Relaxed structures: Y3Si2I

One point defect at a time was put into Y3Si2I: Si vacancy; Si interstitial; H interstitial. The perfect cell has 24 atoms. Its lattice was held, and the atoms relaxed.

A neutral Si vacancy in Y3Si2I (P-3m1), 24-atom cell, relaxed in PBEsol (VASP):
{"group": "P3m1", "cell": {"a": 8.274, "c": 10.613}, "sites": [["I", "1a", 0, 0, 0.994], ["I", "3d", 0.0027, 0.5014, 0.9994], ["Si", "1c", "2/3", "1/3", 0.3422], ["Si", "3d", 0.167, 0.334, 0.3464], ["Si", "3d", 0.3341, 0.167, 0.6575], ["Y", "1a", 0, 0, 0.5013], ["Y", "1b", "1/3", "2/3", 0.2137], ["Y", "1c", "2/3", "1/3", 0.7919], ["Y", "3d", 0.1662, 0.3324, 0.7863], ["Y", "3d", 0.3325, 0.1662, 0.2124], ["Y", "3d", 0.5022, 0.0044, 0.4979]]}

A neutral Si interstitial in Y3Si2I (P-3m1), 24-atom cell, relaxed in PBEsol (VASP):
{"group": "P3m1", "cell": {"a": 8.274, "c": 10.613}, "sites": [["I", "1b", "1/3", "2/3", 0.9908], ["I", "3d", 0.3424, 0.1712, 0.9941], ["Si", "1a", 0, 0, 0.3405], ["Si", "1a", 0, 0, 0.5594], ["Si", "1c", "2/3", "1/3", 0.6599], ["Si", "3d", 0.0056, 0.5028, 0.3281], ["Si", "3d", 0.1608, 0.3216, 0.6441], ["Y", "1a", 0, 0, 0.8105], ["Y", "1b", "1/3", "2/3", 0.4892], ["Y", "1c", "2/3", "1/3", 0.2022], ["Y", "3d", 0.0048, 0.5024, 0.7789], ["Y", "3d", 0.1671, 0.3341, 0.2001], ["Y", "3d", 0.3665, 0.1833, 0.4848]]}

A neutral H interstitial in Y3Si2I (P-3m1), 24-atom cell, relaxed in PBEsol (VASP):
{"group": "P3m1", "cell": {"a": 8.274, "c": 10.613}, "sites": [["H", "1a", 0, 0, 0.2], ["I", "1b", "1/3", "2/3", 0.9973], ["I", "3d", 0.3325, 0.1662, 0.9944], ["Si", "1a", 0, 0, 0.3543], ["Si", "1c", "2/3", "1/3", 0.6572], ["Si", "3d", 0.1668, 0.3335, 0.6494], ["Si", "3d", 0.5003, 0.0005, 0.3371], ["Y", "1a", 0, 0, 0.7805], ["Y", "1b", "1/3", "2/3", 0.494], ["Y", "1c", "2/3", "1/3", 0.2039], ["Y", "3d", 0.0029, 0.5015, 0.7841], ["Y", "3d", 0.1665, 0.3329, 0.2085], ["Y", "3d", 0.3422, 0.1711, 0.4967]]}
